Relaxed structures from a DFT study of these cases:
- tricarbonyl(trimethylenemethane)ruthenium adsorbed on a full inhibitor layer of ethanethiol (bound by EtSH → C2H5S* + ½ H2; 6.1 per nm²) on bare Cu(111)
- the reaction [C2H5S]* + Ru(tmm)(CO)3 → [C2H5S]Ru(tmm)(CO)2* + CO (Ru(tmm)(CO)3 = tricarbonyl(trimethylenemethane)ruthenium) at a full inhibitor layer of ethanethiol (bound by EtSH → C2H5S* + ½ H2; 6.1 per nm²) on bare Cu(111)
- the reaction Ru(tmm)(CO)3 → Ru(tmm)(CO)2* + CO* (Ru(tmm)(CO)3 = tricarbonyl(trimethylenemethane)ruthenium) at a full inhibitor layer of ethanethiol (bound by EtSH → C2H5S* + ½ H2; 6.1 per nm²) on bare Cu(111)
- tricarbonyl(trimethylenemethane)ruthenium adsorbed on a full inhibitor layer of ethanethiol (bound by EtSH → C2H5S* + ½ H2; 6.1 per nm²), less one molecule per cell, on bare Cu(111)
- the reaction Ru(tmm)(CO)3 → Ru(tmm)(CO)2* + CO* (Ru(tmm)(CO)3 = tricarbonyl(trimethylenemethane)ruthenium) at a full inhibitor layer of ethanethiol (bound by EtSH → C2H5S* + ½ H2; 6.1 per nm²), less one molecule per cell, on bare Cu(111)
- the reaction [C2H5S]* + Ru(tmm)(CO)3 → [C2H5S]Ru(tmm)(CO)2* + CO (Ru(tmm)(CO)3 = tricarbonyl(trimethylenemethane)ruthenium) at a full inhibitor layer of ethanethiol (bound by EtSH → C2H5S* + ½ H2; 6.1 per nm²), less one molecule per cell, on bare Cu(111)

They can include metastable forms and reference structures, such as a clean host or a free molecule. Learned potentials proposed many of the starting structures, and made any amorphous part.

A slab (C23Cu108H46O3RuS8), relaxed in r2SCAN+rVV10 with the first 54 atoms held:
189
Lattice="13.0813 0 0 -6.5407 11.3288 0 0 0 27.5" pbc="T T F"
Cu 2.907 0 6
Cu 7.267 0 6
Cu 11.628 0 6
Cu 0.727 1.259 6
Cu 5.087 1.259 6
Cu 9.448 1.259 6
Cu -1.454 2.518 6
Cu 2.907 2.518 6
Cu 7.267 2.518 6
Cu 0.727 3.776 6
Cu 5.087 3.776 6
Cu 9.448 3.776 6
Cu -1.454 5.035 6
Cu 2.907 5.035 6
Cu 7.267 5.035 6
Cu -3.634 6.294 6
Cu 0.727 6.294 6
Cu 5.087 6.294 6
Cu -1.454 7.553 6
Cu 2.907 7.553 6
Cu 7.267 7.553 6
Cu -3.634 8.811 6
Cu 0.727 8.811 6
Cu 5.087 8.811 6
Cu -5.814 10.07 6
Cu -1.453 10.07 6
Cu 2.907 10.07 6
Cu 1.454 0 8.055
Cu 5.814 0 8.055
Cu 10.174 0 8.055
Cu -0.727 1.259 8.055
Cu 3.634 1.259 8.055
Cu 7.994 1.259 8.055
Cu 1.454 2.518 8.055
Cu 5.814 2.518 8.055
Cu 10.174 2.518 8.055
Cu -0.727 3.776 8.055
Cu 3.634 3.776 8.055
Cu 7.994 3.776 8.055
Cu -2.907 5.035 8.055
Cu 1.454 5.035 8.055
Cu 5.814 5.035 8.055
Cu -0.727 6.294 8.055
Cu 3.634 6.294 8.055
Cu 7.994 6.294 8.055
Cu -2.907 7.553 8.055
Cu 1.454 7.553 8.055
Cu 5.814 7.553 8.055
Cu -5.087 8.811 8.055
Cu -0.727 8.811 8.055
Cu 3.634 8.811 8.055
Cu -2.907 10.07 8.055
Cu 1.454 10.07 8.055
Cu 5.814 10.07 8.055
Cu 8.732 0.002 10.104
Cu 2.171 1.245 10.126
Cu 6.526 1.243 10.114
Cu 10.908 1.253 10.127
Cu -0.002 2.533 10.12
Cu 4.349 2.515 10.093
Cu 8.712 2.517 10.078
Cu 6.53 3.744 10.102
Cu 10.905 3.747 10.112
Cu 2.152 3.754 10.129
Cu 0.014 5.029 10.116
Cu 4.363 5.024 10.096
Cu 8.689 5.014 10.128
Cu -2.186 6.286 10.066
Cu 2.16 6.305 10.126
Cu 6.529 6.293 10.099
Cu 0.023 7.525 10.137
Cu 4.351 7.532 10.099
Cu 8.705 7.53 10.072
Cu -2.208 8.796 10.096
Cu 2.177 8.815 10.123
Cu 6.529 8.801 10.14
Cu -4.369 10.062 10.095
Cu -0.006 10.061 10.084
Cu 4.365 10.072 10.086
Cu -6.53 11.309 10.099
Cu -2.182 11.299 10.086
Cu 7.304 0 12.123
Cu 5.092 1.22 12.102
Cu 0.724 1.284 12.135
Cu 9.478 1.304 12.142
Cu 7.232 2.481 12.149
Cu 5.088 3.73 12.147
Cu 9.485 3.817 12.141
Cu 2.919 5.046 12.064
Cu -1.467 5.066 12.073
Cu 9.457 6.269 12.107
Cu -1.468 7.512 12.086
Cu 7.283 7.496 12.147
Cu -3.653 8.757 12.131
Cu 5.085 8.804 12.13
Cu -1.526 9.98 12.122
Cu 2.931 10.17 12.13
Cu -3.639 11.278 12.123
Cu 5.12 11.285 12.135
Cu -1.431 2.602 12.209
Cu 2.877 2.589 12.159
Cu 7.25 5.015 12.154
Cu 5.086 6.335 12.16
Cu 2.884 7.492 12.169
Cu 0.719 8.795 12.159
Cu -5.797 10.101 12.186
Cu 0.712 3.823 12.277
Cu 0.711 6.294 12.333
S 12.287 1.203 13.935
S 3.682 1.348 13.867
S 8.63 2.496 13.906
S 3.543 8.875 13.867
S -0.106 10.119 13.862
S 5.648 5.106 13.967
S -5.098 8.838 13.967
H 2.91 4.284 14.375
S 0.607 4.992 14.356
O -3.269 6.148 14.629
H 1.489 1.188 14.753
H -2.823 8.688 14.819
H 8.123 0.434 15.003
H 7.423 6.34 14.995
H 5.481 9.619 15.038
H 5.175 2.73 15.119
H 7.721 4.594 15.062
C 2.232 4.658 15.149
H 3.072 6.628 15.108
H 5.644 1.016 15.169
C 0.525 1.297 15.241
C 6.977 5.374 15.23
C -2.382 5.691 15.217
C -3.737 9.139 15.208
H -3.599 10.223 15.22
C 8.709 1.301 15.312
C 4.812 1.713 15.283
H 5.19 7.894 15.293
H -0.167 8.217 15.312
C 4.724 8.881 15.289
H 9.755 1.01 15.395
H 1.396 9.041 15.371
C 0.314 9.191 15.399
H 0.447 2.317 15.621
H 2.045 3.836 15.843
C 2.81 5.865 15.841
H -6.035 10.589 15.91
C 0.345 0.256 16.32
Ru -1.032 4.998 16.298
C -1.591 3.22 16.393
H 3.714 5.583 16.385
H 7.113 2.152 16.498
H 2.101 6.294 16.545
H -4.195 7.495 16.536
H 3.549 10.19 16.547
C 4.108 1.551 16.614
C 8.182 1.949 16.577
C 6.444 5.334 16.647
C -4.11 8.581 16.567
C 4.022 9.206 16.591
C -0.133 9.971 16.619
H 0.275 10.981 16.614
H 3.711 0.541 16.735
H 3.28 2.254 16.718
H -1.222 10.051 16.656
H 12.438 0.297 16.773
O 11.108 2.219 16.827
H 8.69 2.892 16.78
H 3.259 8.465 16.835
H 5.901 4.409 16.852
H 5.78 6.175 16.856
H -5.056 8.989 16.926
H 1.089 0.423 17.107
H 7.285 5.388 17.346
H 0.588 7.21 17.279
H -3.336 8.84 17.298
H 8.35 1.291 17.434
H 4.812 1.732 17.432
C -0.423 6.861 17.438
H 4.753 9.221 17.405
H -1.187 7.627 17.452
H 0.205 9.483 17.534
H 1.354 4.889 17.948
C 0.311 4.635 18.089
C -2.014 5.269 18.241
C -0.644 5.687 18.216
H -2.784 6.032 18.235
H 0.117 3.699 18.6
H -2.274 4.341 18.738
C -0.152 8.403 20.306
O -0.745 7.714 20.971

A slab (C22Cu108H46O2RuS8), relaxed in r2SCAN+rVV10 with the first 54 atoms held:
187
Lattice="13.0813 0 0 -6.5407 11.3288 0 0 0 27.5" pbc="T T F"
Cu 2.907 0 6
Cu 7.267 0 6
Cu 11.628 0 6
Cu 0.727 1.259 6
Cu 5.087 1.259 6
Cu 9.448 1.259 6
Cu -1.454 2.518 6
Cu 2.907 2.518 6
Cu 7.267 2.518 6
Cu 0.727 3.776 6
Cu 5.087 3.776 6
Cu 9.448 3.776 6
Cu -1.454 5.035 6
Cu 2.907 5.035 6
Cu 7.267 5.035 6
Cu -3.634 6.294 6
Cu 0.727 6.294 6
Cu 5.087 6.294 6
Cu -1.454 7.553 6
Cu 2.907 7.553 6
Cu 7.267 7.553 6
Cu -3.634 8.811 6
Cu 0.727 8.811 6
Cu 5.087 8.811 6
Cu -5.814 10.07 6
Cu -1.453 10.07 6
Cu 2.907 10.07 6
Cu 1.454 0 8.055
Cu 5.814 0 8.055
Cu 10.174 0 8.055
Cu -0.727 1.259 8.055
Cu 3.634 1.259 8.055
Cu 7.994 1.259 8.055
Cu 1.454 2.518 8.055
Cu 5.814 2.518 8.055
Cu 10.174 2.518 8.055
Cu -0.727 3.776 8.055
Cu 3.634 3.776 8.055
Cu 7.994 3.776 8.055
Cu -2.907 5.035 8.055
Cu 1.454 5.035 8.055
Cu 5.814 5.035 8.055
Cu -0.727 6.294 8.055
Cu 3.634 6.294 8.055
Cu 7.994 6.294 8.055
Cu -2.907 7.553 8.055
Cu 1.454 7.553 8.055
Cu 5.814 7.553 8.055
Cu -5.087 8.811 8.055
Cu -0.727 8.811 8.055
Cu 3.634 8.811 8.055
Cu -2.907 10.07 8.055
Cu 1.454 10.07 8.055
Cu 5.814 10.07 8.055
Cu 8.732 0.002 10.105
Cu 2.171 1.244 10.126
Cu 6.526 1.243 10.113
Cu 10.907 1.253 10.127
Cu -0.002 2.533 10.12
Cu 4.349 2.514 10.093
Cu 8.711 2.517 10.078
Cu 6.53 3.745 10.102
Cu 10.904 3.747 10.112
Cu 2.152 3.753 10.13
Cu 0.014 5.029 10.117
Cu 4.363 5.024 10.096
Cu 8.689 5.014 10.129
Cu -2.186 6.285 10.066
Cu 2.16 6.304 10.127
Cu 6.529 6.292 10.099
Cu 0.023 7.525 10.137
Cu 4.351 7.532 10.098
Cu 8.705 7.53 10.072
Cu -2.208 8.796 10.096
Cu 2.177 8.814 10.123
Cu 6.529 8.801 10.14
Cu -4.368 10.062 10.095
Cu -0.006 10.06 10.085
Cu 4.365 10.073 10.086
Cu -6.53 11.309 10.098
Cu -2.182 11.298 10.086
Cu 7.304 -0.001 12.123
Cu 5.091 1.219 12.102
Cu 0.722 1.284 12.135
Cu 9.476 1.304 12.142
Cu 7.23 2.48 12.147
Cu 5.086 3.729 12.146
Cu 9.485 3.815 12.142
Cu 2.919 5.045 12.065
Cu -1.466 5.065 12.074
Cu 9.457 6.268 12.11
Cu -1.467 7.512 12.085
Cu 7.283 7.495 12.147
Cu -3.652 8.757 12.131
Cu 5.086 8.805 12.129
Cu -1.526 9.981 12.123
Cu 2.932 10.17 12.131
Cu -3.639 11.28 12.125
Cu 5.122 11.286 12.134
Cu -1.43 2.601 12.21
Cu 2.877 2.587 12.162
Cu 7.248 5.014 12.155
Cu 5.086 6.335 12.16
Cu 2.885 7.492 12.17
Cu 0.72 8.794 12.16
Cu -5.796 10.101 12.185
Cu 0.712 3.823 12.279
Cu 0.712 6.294 12.335
S 12.268 1.203 13.938
S 3.691 1.351 13.873
S 8.623 2.496 13.906
S 3.544 8.877 13.87
S -0.103 10.117 13.864
S 5.646 5.105 13.967
S -5.094 8.836 13.965
H 2.905 4.29 14.377
S 0.601 4.996 14.36
O -3.268 6.145 14.628
H 1.483 1.212 14.727
H -2.824 8.681 14.83
H 8.12 0.438 15.012
H 7.42 6.34 14.998
H 5.481 9.639 15.031
H 5.207 2.728 15.105
H 7.717 4.594 15.069
H 3.067 6.633 15.114
H 5.656 1.009 15.167
C 0.522 1.309 15.225
C 2.226 4.662 15.152
C 6.973 5.375 15.234
C -2.384 5.691 15.223
C -3.739 9.135 15.214
H -3.6 10.218 15.228
C 8.707 1.305 15.316
C 4.833 1.716 15.279
H 5.209 7.91 15.287
H -0.161 8.215 15.317
C 4.732 8.893 15.285
H 9.754 1.014 15.395
H 1.4 9.045 15.378
C 0.318 9.191 15.402
H 0.439 2.328 15.607
H 2.039 3.84 15.845
C 2.804 5.869 15.845
H -6.016 10.6 15.89
C 0.367 0.266 16.305
Ru -1.036 4.998 16.306
C -1.59 3.218 16.399
H 3.706 5.586 16.391
H 7.118 2.166 16.504
H 2.094 6.297 16.548
H -4.207 7.49 16.539
C 4.134 1.575 16.615
C 8.186 1.958 16.581
C 6.433 5.338 16.648
C -4.123 8.576 16.57
C 4.036 9.211 16.591
C -0.138 9.973 16.619
H -1.226 10.052 16.65
H 3.552 10.19 16.55
H 0.271 10.983 16.616
H 3.724 0.571 16.747
H 3.316 2.29 16.716
H 12.468 0.301 16.777
O 11.114 2.215 16.835
H 8.699 2.898 16.783
H 3.282 8.462 16.84
H 5.886 4.413 16.85
H 5.769 6.18 16.851
H -5.072 8.982 16.921
H 1.125 0.434 17.078
H 0.581 7.207 17.294
H -3.356 8.835 17.307
H 8.353 1.3 17.438
H 4.844 1.755 17.428
H 7.269 5.391 17.352
H 4.772 9.233 17.401
C -0.43 6.859 17.453
H -1.195 7.625 17.471
H 0.196 9.483 17.536
H 1.349 4.887 17.958
C 0.305 4.632 18.094
C -2.02 5.261 18.246
C -0.651 5.683 18.226
H -2.793 6.021 18.24
H 0.11 3.695 18.602
H -2.277 4.331 18.741
